Relaxed structures from a DFT study of Pb at the Σ5 (210)[001] symmetric tilt grain boundary in fcc Cu

They can include metastable forms and reference structures, such as a clean host or a free molecule. Learned potentials proposed many of the starting structures, and made any amorphous part.

A slab (Cu179Pb), relaxed in r2SCAN with the first 30 atoms held:
180
Lattice="10.727 0 0 3.5757 7.9954 0 0 0 36.25" pbc="T T F"
Cu 2.678 0.809 16.051
Cu 6.254 0.809 16.051
Cu 9.829 0.809 16.051
Cu 4.466 4.806 16.051
Cu 8.042 4.806 16.051
Cu 11.617 4.806 16.051
Cu 4.466 2.399 16.594
Cu 8.042 2.399 16.594
Cu 11.617 2.399 16.594
Cu 6.254 6.396 16.594
Cu 9.829 6.396 16.594
Cu 13.405 6.396 16.594
Cu 2.678 3.949 17.728
Cu 6.254 3.949 17.728
Cu 9.829 3.949 17.728
Cu 4.466 7.947 17.728
Cu 8.042 7.947 17.728
Cu 11.617 7.947 17.728
Cu 4.466 2.401 18.861
Cu 8.042 2.401 18.861
Cu 11.617 2.401 18.861
Cu 6.254 6.399 18.861
Cu 9.829 6.399 18.861
Cu 13.405 6.399 18.861
Cu 2.678 0.811 19.405
Cu 6.254 0.811 19.405
Cu 9.829 0.811 19.405
Cu 4.466 4.809 19.405
Cu 8.042 4.809 19.405
Cu 11.617 4.809 19.405
Pb 2.675 0.018 5.182
Cu 6.25 5.591 6.449
Cu 0.85 1.626 6.463
Cu 4.498 1.632 6.463
Cu 8.038 1.622 6.495
Cu 2.65 5.597 6.478
Cu 9.849 5.6 6.479
Cu 2.67 3.191 7.146
Cu 4.419 7.184 7.126
Cu 8.081 7.189 7.127
Cu 6.261 3.205 7.176
Cu 9.82 3.204 7.171
Cu 11.615 7.196 7.173
Cu 6.26 0.789 7.928
Cu 9.816 0.788 7.927
Cu 4.458 4.772 7.899
Cu 8.041 4.792 7.91
Cu 11.614 4.772 7.917
Cu 2.674 0.818 7.966
Cu 6.247 6.423 8.744
Cu 4.472 2.422 8.769
Cu 8.041 2.423 8.774
Cu 11.603 2.419 8.772
Cu 9.832 6.412 8.768
Cu 13.401 6.408 8.767
Cu 2.676 4.001 9.55
Cu 0.88 0.011 9.55
Cu 4.469 0.011 9.55
Cu 8.041 0.011 9.568
Cu 6.253 4.027 9.55
Cu 9.826 4.015 9.567
Cu 4.465 5.604 10.336
Cu 8.037 5.61 10.34
Cu 2.678 1.608 10.36
Cu 6.254 1.61 10.354
Cu 9.825 1.607 10.359
Cu 11.618 5.598 10.356
Cu 6.252 7.204 11.147
Cu 4.468 3.208 11.159
Cu 8.037 3.209 11.16
Cu 11.616 3.207 11.164
Cu 9.829 7.205 11.159
Cu 13.405 7.201 11.16
Cu 0.889 0.809 11.949
Cu 4.466 0.81 11.95
Cu 2.684 4.805 11.945
Cu 6.251 4.809 11.948
Cu 8.04 0.809 11.956
Cu 9.823 4.811 11.952
Cu 2.678 2.418 12.761
Cu 6.253 2.416 12.761
Cu 9.828 2.418 12.758
Cu 4.466 6.413 12.752
Cu 8.038 6.412 12.752
Cu 11.617 6.412 12.756
Cu 2.677 0.016 13.56
Cu 6.252 0.014 13.566
Cu 9.831 0.017 13.566
Cu 4.467 4.014 13.568
Cu 8.038 4.013 13.57
Cu 11.618 4.018 13.563
Cu 0.89 1.6 14.326
Cu 4.465 1.6 14.326
Cu 8.041 1.599 14.327
Cu 2.679 5.597 14.323
Cu 6.252 5.599 14.324
Cu 9.829 5.598 14.327
Cu 2.677 3.241 15.163
Cu 6.254 3.241 15.166
Cu 9.831 3.24 15.162
Cu 4.466 7.237 15.164
Cu 8.04 7.237 15.161
Cu 11.618 7.237 15.161
Cu 2.678 3.24 20.295
Cu 6.254 3.239 20.296
Cu 9.829 3.24 20.294
Cu 4.466 7.239 20.293
Cu 8.042 7.238 20.294
Cu 11.617 7.239 20.293
Cu 0.89 1.601 21.131
Cu 4.464 1.601 21.132
Cu 8.041 1.602 21.134
Cu 2.677 5.6 21.131
Cu 6.253 5.599 21.13
Cu 9.829 5.599 21.133
Cu 2.678 0.017 21.887
Cu 6.251 0.017 21.887
Cu 9.828 0.017 21.886
Cu 4.464 4.015 21.885
Cu 8.041 4.014 21.885
Cu 11.616 4.015 21.885
Cu 2.675 2.416 22.705
Cu 6.25 2.414 22.705
Cu 9.829 2.415 22.704
Cu 4.465 6.415 22.7
Cu 8.038 6.413 22.701
Cu 11.615 6.416 22.702
Cu 0.891 0.809 23.506
Cu 4.461 0.808 23.507
Cu 8.039 0.809 23.51
Cu 2.677 4.809 23.504
Cu 6.252 4.804 23.503
Cu 9.826 4.806 23.507
Cu 4.462 3.209 24.293
Cu 8.039 3.207 24.291
Cu 11.617 3.21 24.294
Cu 6.252 7.205 24.295
Cu 9.824 7.207 24.293
Cu 13.406 7.209 24.292
Cu 2.676 1.603 25.11
Cu 6.245 1.604 25.106
Cu 9.832 1.605 25.106
Cu 4.468 5.606 25.098
Cu 8.034 5.603 25.102
Cu 11.614 5.606 25.097
Cu 0.896 0.006 25.908
Cu 4.452 0.005 25.909
Cu 8.038 0.005 25.905
Cu 2.677 4.006 25.899
Cu 6.248 3.999 25.903
Cu 9.826 4 25.903
Cu 4.449 2.412 26.696
Cu 8.037 2.414 26.69
Cu 11.625 2.413 26.693
Cu 6.249 6.423 26.706
Cu 9.821 6.412 26.688
Cu 13.405 6.415 26.687
Cu 6.244 0.813 27.487
Cu 9.832 0.818 27.487
Cu 4.457 4.822 27.483
Cu 8.039 4.819 27.485
Cu 11.614 4.82 27.48
Cu 2.671 0.792 27.558
Cu 2.671 3.181 28.336
Cu 6.251 3.174 28.338
Cu 9.824 3.194 28.337
Cu 4.492 7.197 28.349
Cu 8.005 7.194 28.348
Cu 11.613 7.174 28.328
Cu 6.246 5.572 29.04
Cu 0.873 1.612 29.061
Cu 4.466 1.602 29.059
Cu 8.041 1.605 29.08
Cu 2.687 5.607 29.078
Cu 9.813 5.61 29.081
Cu 6.263 0.018 29.748
Cu 9.812 0.016 29.749
Cu 4.457 4.011 29.756
Cu 8.036 4.018 29.762
Cu 11.616 4.032 29.757

A slab (Cu180Pb), relaxed in r2SCAN with the first 30 atoms held:
181
Lattice="10.727 0 0 3.5757 7.9954 0 0 0 36.25" pbc="T T F"
Cu 2.678 0.809 16.051
Cu 6.254 0.809 16.051
Cu 9.829 0.809 16.051
Cu 4.466 4.806 16.051
Cu 8.042 4.806 16.051
Cu 11.617 4.806 16.051
Cu 4.466 2.399 16.594
Cu 8.042 2.399 16.594
Cu 11.617 2.399 16.594
Cu 6.254 6.396 16.594
Cu 9.829 6.396 16.594
Cu 13.405 6.396 16.594
Cu 2.678 3.949 17.728
Cu 6.254 3.949 17.728
Cu 9.829 3.949 17.728
Cu 4.466 7.947 17.728
Cu 8.042 7.947 17.728
Cu 11.617 7.947 17.728
Cu 4.466 2.401 18.861
Cu 8.042 2.401 18.861
Cu 11.617 2.401 18.861
Cu 6.254 6.399 18.861
Cu 9.829 6.399 18.861
Cu 13.405 6.399 18.861
Cu 2.678 0.811 19.405
Cu 6.254 0.811 19.405
Cu 9.829 0.811 19.405
Cu 4.466 4.809 19.405
Cu 8.042 4.809 19.405
Cu 11.617 4.809 19.405
Cu 0.887 1.626 6.491
Cu 4.463 1.625 6.49
Cu 8.039 1.625 6.491
Cu 2.675 5.622 6.49
Cu 6.251 5.623 6.49
Cu 9.827 5.622 6.492
Cu 2.675 3.207 7.164
Cu 6.251 3.206 7.164
Cu 9.826 3.206 7.165
Cu 4.463 7.204 7.163
Cu 8.039 7.204 7.164
Cu 11.614 7.204 7.165
Cu 2.675 0.791 7.913
Cu 6.25 0.791 7.913
Cu 9.826 0.791 7.913
Cu 4.463 4.788 7.911
Cu 8.038 4.788 7.913
Cu 11.615 4.788 7.914
Cu 4.463 2.425 8.767
Cu 8.039 2.424 8.768
Cu 11.615 2.425 8.768
Cu 6.251 6.422 8.767
Cu 9.827 6.422 8.768
Cu 13.402 6.422 8.767
Cu 0.888 0.02 9.56
Cu 4.464 0.02 9.561
Cu 8.039 0.02 9.561
Cu 2.676 4.018 9.56
Cu 6.251 4.018 9.56
Cu 9.827 4.018 9.561
Cu 4.465 5.606 10.35
Cu 2.677 1.609 10.351
Cu 6.252 1.609 10.351
Cu 9.828 1.609 10.351
Cu 8.04 5.606 10.351
Cu 11.616 5.607 10.351
Cu 4.465 3.208 11.158
Cu 8.04 3.209 11.158
Cu 11.617 3.208 11.158
Cu 6.253 7.206 11.158
Cu 9.829 7.206 11.158
Cu 13.404 7.206 11.157
Cu 0.889 0.813 11.952
Cu 4.465 0.814 11.953
Cu 8.04 0.814 11.953
Cu 2.678 4.811 11.952
Cu 6.252 4.811 11.952
Cu 9.828 4.811 11.953
Cu 2.677 2.419 12.758
Cu 6.252 2.419 12.756
Cu 9.828 2.419 12.757
Cu 4.465 6.417 12.756
Cu 8.04 6.417 12.756
Cu 11.616 6.417 12.757
Cu 2.677 0.019 13.564
Cu 6.253 0.019 13.564
Cu 9.828 0.019 13.563
Cu 4.465 4.017 13.565
Cu 8.04 4.017 13.563
Cu 11.616 4.017 13.564
Cu 0.889 1.603 14.326
Cu 4.466 1.603 14.328
Cu 8.04 1.603 14.327
Cu 2.677 5.601 14.326
Cu 6.253 5.601 14.326
Cu 9.828 5.601 14.327
Cu 2.678 3.242 15.162
Cu 6.254 3.242 15.162
Cu 9.829 3.241 15.162
Cu 4.466 7.24 15.161
Cu 8.042 7.24 15.163
Cu 11.617 7.239 15.163
Cu 2.679 3.241 20.293
Cu 6.253 3.241 20.293
Cu 9.829 3.241 20.293
Cu 4.467 7.239 20.293
Cu 8.042 7.241 20.293
Cu 11.616 7.24 20.294
Cu 0.89 1.602 21.133
Cu 4.466 1.604 21.133
Cu 8.04 1.602 21.132
Cu 2.677 5.601 21.131
Cu 6.256 5.6 21.135
Cu 9.828 5.6 21.13
Cu 2.678 0.021 21.887
Cu 6.252 0.02 21.893
Cu 9.828 0.019 21.885
Cu 4.466 4.021 21.887
Cu 8.04 4.017 21.887
Cu 11.616 4.017 21.885
Cu 2.677 2.421 22.701
Cu 6.253 2.419 22.704
Cu 9.827 2.418 22.701
Cu 4.466 6.419 22.698
Cu 8.043 6.418 22.701
Cu 11.612 6.418 22.701
Cu 0.888 0.812 23.509
Cu 4.464 0.812 23.51
Cu 8.039 0.814 23.509
Cu 2.674 4.815 23.507
Cu 6.254 4.811 23.512
Cu 9.827 4.811 23.504
Cu 4.463 3.212 24.288
Cu 8.041 3.214 24.294
Cu 11.614 3.213 24.289
Cu 6.253 7.209 24.293
Cu 9.826 7.212 24.302
Cu 13.402 7.213 24.288
Cu 2.678 1.609 25.101
Cu 6.25 1.608 25.112
Cu 9.825 1.61 25.103
Cu 4.463 5.612 25.096
Cu 8.042 5.613 25.102
Cu 11.611 5.615 25.102
Cu 0.89 0.004 25.904
Cu 4.463 0.006 25.911
Cu 8.035 0.009 25.907
Cu 2.673 4.007 25.89
Cu 6.249 4.007 25.896
Cu 9.829 4.009 25.899
Cu 4.458 2.416 26.696
Cu 8.038 2.413 26.698
Cu 11.616 2.413 26.685
Cu 6.253 6.412 26.705
Cu 9.826 6.426 26.712
Cu 13.397 6.423 26.69
Cu 2.68 0.82 27.489
Cu 6.244 0.81 27.527
Cu 9.822 0.822 27.488
Cu 4.448 4.83 27.48
Cu 8.046 4.824 27.48
Cu 11.617 4.825 27.478
Cu 2.667 3.2 28.323
Cu 6.245 3.228 28.265
Cu 9.835 3.19 28.325
Cu 4.462 7.182 28.344
Cu 8.049 7.189 28.36
Cu 11.598 7.205 28.351
Cu 0.89 1.605 29.078
Cu 4.423 1.623 29.123
Cu 8.067 1.623 29.125
Cu 2.663 5.612 29.082
Cu 6.249 5.6 29.109
Cu 9.835 5.566 29.084
Cu 2.662 0.018 29.773
Cu 9.836 0.022 29.771
Cu 4.438 4.036 29.786
Cu 8.048 4.026 29.788
Cu 11.624 4.013 29.763
Cu 6.241 2.553 30.534
Pb 9.819 7.855 30.519
